Relaxed crystal structures

NaAg2AlF6 (Fm-3m), relaxed in r2SCAN:
{"group": "Fm-3m", "cell": {"a": 7.895}, "sites": [["Ag", "8c", 0.25, 0.25, 0.25], ["Na", "4a", 0, 0, 0], ["Al", "4b", 0.5, 0.5, 0.5], ["F", "24e", 0.2723, 0, 0]]}

NaYIn2F6 (Fm-3m), relaxed in r2SCAN:
{"group": "Fm-3m", "cell": {"a": 8.806}, "sites": [["In", "8c", 0.25, 0.25, 0.25], ["Na", "4a", 0, 0, 0], ["Y", "4b", 0.5, 0.5, 0.5], ["F", "24e", 0.2544, 0, 0]]}
